Relaxed surfaces of Al5PSi18C20N4 (P1)

Miller indices refer to the conventional cell with roughly a = 5.3 Å, b = 6.1 Å, c = 15.1 Å, alpha = 90.0°, beta = 90.0°, gamma = 90.0°. A slab's termination, or an adsorbate's site, needn't be the most stable one. Unless it was free, the lattice is the bulk crystal's, which may come from another functional.

A (121) slab (20 Al, 80 C, 16 N, 4 P and 72 Si atoms), relaxed in r2SCAN with the first 96 atoms held:
192
Lattice="12.3308 0 0 4.6316 15.371 0 0 0 23.4813" pbc="T T F"
Si 6.178 1.848 9.588
Si 9.229 1.848 9.607
Si 12.342 1.833 9.611
Si 3.085 1.857 9.619
Si 6.162 12.122 9.604
Si 9.272 12.101 9.613
Si 12.323 12.105 9.628
Si 15.41 12.093 9.603
N 3.083 3.612 9.907
N 6.154 3.59 9.932
N 9.27 3.597 9.917
N 12.325 3.58 9.908
C 6.126 13.969 9.886
C 9.375 13.977 9.933
C 15.387 14.011 9.905
Si 10.792 9.458 10.05
Si 13.874 9.469 10.048
C 12.283 13.965 10.043
Si 4.624 9.47 10.05
Si 7.71 9.48 10.052
C 4.622 11.349 10.382
C 10.793 11.322 10.381
C 13.874 11.343 10.375
C 7.711 11.369 10.387
Si 3.084 6.838 10.489
Si 6.168 6.836 10.487
Si 9.249 6.838 10.488
Si 12.334 6.835 10.488
C 3.083 8.717 10.822
C 6.168 8.716 10.818
C 9.247 8.712 10.819
C 12.335 8.711 10.82
Al 1.542 4.147 10.918
Al 7.712 4.149 10.913
Al 4.62 4.16 10.921
Al 10.794 4.164 10.918
Si 4.665 14.433 10.906
Al 7.708 14.435 10.926
P 10.807 14.415 10.914
Si 13.847 14.436 10.939
C 6.166 0.873 11.242
C 9.25 0.942 11.254
C 12.331 0.935 11.254
C 3.086 1.02 11.265
C 4.625 6.091 11.26
C 7.709 6.082 11.258
C 10.792 6.093 11.259
C 13.873 6.08 11.258
Si 1.553 1.383 12.217
Si 4.604 1.383 12.236
Si 7.717 1.369 12.24
Si 10.791 1.392 12.247
Si 4.647 11.637 12.242
Si 10.785 11.629 12.231
Si 13.867 11.658 12.233
Si 7.698 11.641 12.256
N 4.645 3.133 12.545
N 7.7 3.116 12.536
N 10.789 3.148 12.535
C 10.762 13.547 12.533
C 13.832 13.505 12.514
N 1.53 3.126 12.56
C 4.75 13.513 12.561
Si 3.085 9.016 12.681
Si 6.167 8.993 12.678
Si 9.249 9.005 12.676
Si 12.33 9.006 12.678
C 7.659 13.501 12.671
C 6.168 10.858 13.01
C 9.249 10.879 13.004
C 12.328 10.884 13.01
C 15.417 10.904 13.015
Si 4.624 6.373 13.116
Si 7.709 6.371 13.116
Si 10.79 6.374 13.118
Si 13.873 6.371 13.115
C 4.622 8.248 13.447
C 7.71 8.247 13.448
C 13.874 8.252 13.446
Al 3.087 3.684 13.542
Al 6.169 3.7 13.546
Al 9.247 3.683 13.547
Al 12.326 3.695 13.55
C 10.789 8.252 13.451
P 6.182 13.951 13.543
Si 12.37 13.969 13.534
Si 9.222 13.972 13.567
Al 15.414 13.97 13.554
C 1.541 0.408 13.87
C 4.625 0.478 13.882
C 7.706 0.47 13.883
C 10.791 0.555 13.893
C 3.084 5.617 13.886
C 6.167 5.629 13.887
C 9.248 5.616 13.887
C 12.331 5.626 13.888
Si 10.734 2.361 6.993
Si 1.019 2.358 7.098
Si 5.165 2.375 7.122
Si 7.722 2.44 7.055
Si 3.111 9.882 7.225
Si 6.118 9.898 7.224
Si 12.329 9.928 7.22
Si 4.606 12.668 7.246
Si 10.783 12.691 7.201
N 1.502 3.953 7.322
N 4.664 3.965 7.329
N 7.727 4.12 7.339
Si 9.275 9.912 7.279
Si 7.71 12.66 7.261
Si 13.905 12.663 7.265
C 10.731 14.398 7.253
N 10.775 4.02 7.384
C 7.691 14.376 7.438
C 14.01 14.373 7.432
C 4.575 14.398 7.458
C 15.426 11.728 7.684
C 6.153 11.76 7.659
C 9.257 11.751 7.684
C 12.334 11.792 7.685
Al 3.079 4.462 8.148
C 7.7 9.184 8.09
C 10.804 9.17 8.133
C 13.877 9.167 8.101
Al 6.19 4.592 8.192
Al 9.254 4.572 8.209
Al 12.31 4.571 8.19
Si 4.612 7.367 8.19
Si 7.708 7.389 8.17
Si 10.797 7.387 8.189
Si 13.881 7.376 8.173
C 4.62 9.15 8.159
Si 9.276 14.883 8.203
Al 12.32 14.928 8.194
Si 6.158 14.892 8.268
P 15.423 14.882 8.266
C 3.08 6.478 8.539
C 10.784 1.31 8.628
C 1.543 1.374 8.612
C 4.622 1.368 8.602
C 6.166 6.537 8.571
C 9.251 6.544 8.574
C 12.338 6.525 8.566
C 7.716 1.473 8.65
Si 3.031 0.854 14.913
Si 6.252 0.872 14.933
Si 9.216 0.885 14.877
Si 12.368 0.881 14.899
Si 6.141 11.073 14.886
Si 12.322 11.111 14.9
Si 9.237 11.18 14.954
Si 15.421 11.182 14.989
C 6.087 12.922 15.085
C 12.441 12.932 15.075
N 3.074 2.596 15.217
N 6.166 2.608 15.238
N 12.344 2.621 15.219
C 9.191 13.097 15.248
N 9.234 2.61 15.258
Si 4.608 8.597 15.398
Si 7.703 8.611 15.389
Si 13.879 8.564 15.371
Si 10.784 8.667 15.428
C 15.344 13.103 15.423
C 7.694 10.427 15.549
C 13.875 10.377 15.498
C 4.613 10.402 15.572
C 10.779 10.498 15.633
Si 6.162 5.873 15.848
Si 9.25 5.883 15.838
Si 12.324 5.883 15.848
C 6.16 7.729 15.833
C 9.252 7.744 15.829
C 12.316 7.745 15.842
Si 3.084 5.862 15.858
C 3.082 7.705 15.852
Al 4.616 3.324 16.027
Al 10.796 3.337 16.03
Si 7.578 13.54 15.995
Si 4.652 13.624 15.996
Al 1.541 3.319 16.06
Al 7.699 3.334 16.077
Al 10.89 13.347 16.172
P 13.725 13.387 16.282
C 6.89 15.204 16.3
C 13.061 15.158 16.253
C 5.403 15.253 16.328
C 4.625 5.106 16.429
C 7.708 5.132 16.428
C 10.787 5.124 16.427
C 13.866 5.116 16.424
C 11.687 15.205 16.388

A (102) slab (15 Al, 60 C, 12 N, 3 P and 54 Si atoms), relaxed in r2SCAN with the first 58 atoms held:
144
Lattice="6.1633 0 0 -0.0006 18.5297 0 0 0 26.6739" pbc="T T F"
C 1.54 15.405 10.953
C 4.622 15.456 10.99
Al 1.539 0.494 11.322
Al 4.623 0.49 11.327
Si 1.542 6.692 11.347
Si 1.539 3.62 11.357
Si 4.623 3.621 11.358
Si 4.621 6.702 11.355
Si 1.549 9.78 11.368
Si 4.61 9.8 11.362
N 3.072 17.905 11.632
N 0.007 17.908 11.653
Si 3.078 12.347 12.106
Al 6.162 12.361 12.081
C 1.545 8.239 12.44
C 4.554 11.32 12.446
C 1.54 2.096 12.458
C 4.622 2.094 12.458
C 1.538 5.174 12.456
C 4.623 5.178 12.459
C 4.62 8.259 12.457
C 1.602 11.291 12.528
Si 1.529 14.921 12.811
Si 4.63 14.937 12.806
C 3.08 13.923 13.173
C 6.16 13.989 13.216
Si 3.082 2.08 13.535
Si 6.162 2.08 13.535
Si 0 5.172 13.54
Si 3.079 5.162 13.533
Si 3.072 8.235 13.527
Si 0.012 8.254 13.517
Al 3.081 17.496 13.513
Al 6.161 17.488 13.519
N 1.55 16.392 13.806
N 4.61 16.396 13.824
P 1.54 10.814 14.235
Si 4.623 10.842 14.223
C 0.054 9.864 14.537
C 3.081 0.566 14.645
C 6.162 0.563 14.645
C 3.083 3.636 14.633
C 6.161 3.64 14.636
C 0.002 6.739 14.646
C 3.076 6.717 14.629
C 3.029 9.82 14.648
Si 3.091 13.383 14.965
Si 6.151 13.399 14.96
C 1.539 12.325 15.315
C 4.622 12.376 15.352
Si 1.539 0.54 15.719
Si 4.622 0.541 15.72
Si 1.542 3.612 15.709
Si 4.621 3.622 15.717
Si 1.549 6.7 15.73
Si 4.609 6.72 15.724
Al 1.538 15.944 15.684
Al 4.622 15.939 15.689
Si 1.628 12.871 6.938
Si 1.365 6.704 7.001
Si 4.804 6.717 7.016
Si 1.271 9.79 7.034
Si 4.748 9.803 6.966
Si 4.311 12.839 7.016
Al 1.536 3.435 7.194
Al 4.623 3.437 7.197
N 3.08 2.532 7.312
N 6.16 2.521 7.307
Si 2.968 15.472 7.549
Al 0.022 15.311 7.797
C 4.502 14.419 7.999
C 1.534 5.195 8.078
C 4.625 5.199 8.075
C 1.528 8.261 8.087
C 4.632 8.275 8.093
C 1.541 11.33 8.075
C 4.616 11.344 8.114
C 1.615 14.329 8.206
Si 1.55 18.004 8.481
Si 4.611 17.926 8.729
C 0.002 17.042 8.759
C 3.078 17.004 8.779
Al 0.007 2.034 9.081
Al 3.069 2.045 9.086
Si 6.161 5.149 9.175
Si 3.081 5.167 9.156
Si 3.081 8.242 9.154
Si 6.156 8.258 9.201
Si 3.059 11.293 9.167
Si 0.005 11.356 9.162
N 1.541 0.93 9.452
N 4.615 0.936 9.458
Si 4.606 13.926 9.835
P 1.544 13.873 9.896
C 0.038 12.957 10.173
C 3.081 3.638 10.276
C 6.161 3.624 10.281
C 3.083 6.717 10.254
C 6.162 6.713 10.268
C 0.003 9.827 10.278
C 3.076 9.783 10.257
C 3.032 12.894 10.273
Si 3.094 16.461 10.614
Si 6.153 16.467 10.622
N 0.015 14.864 16.003
N 3.064 14.861 15.976
Si 3.075 9.249 16.482
Al 6.148 9.279 16.461
C 1.542 5.174 16.724
C 1.539 2 16.825
C 4.621 2.173 16.838
C 4.555 8.201 16.833
C 4.62 17.454 16.825
C 1.538 17.662 16.829
C 4.621 5.105 16.894
C 1.59 8.198 16.867
Si 1.535 11.856 17.208
Si 4.622 11.97 17.244
C 3.096 10.887 17.543
C 6.138 10.966 17.605
Si 0.079 5.22 17.906
Si 3.001 5.207 17.904
Al 0.068 14.286 17.944
Al 3.02 14.305 17.933
Si 3.083 17.549 17.924
Si 6.157 17.545 17.925
Si 3.081 2.084 17.966
Si 6.161 2.086 17.966
N 1.557 13.276 18.081
N 4.615 13.457 18.128
P 1.536 7.715 18.624
C 3.939 0.546 18.808
C 5.304 0.546 18.807
C 0.863 3.621 18.79
C 2.21 3.617 18.794
C 0.062 6.783 18.815
C 3.018 6.772 18.826
Si 4.627 7.712 18.764
C 0.879 16.003 18.775
C 2.2 16.008 18.771
Si 6.143 10.027 19.14
Si 3.099 10.006 19.154
C 1.538 9.228 19.527
C 4.623 9.306 19.688
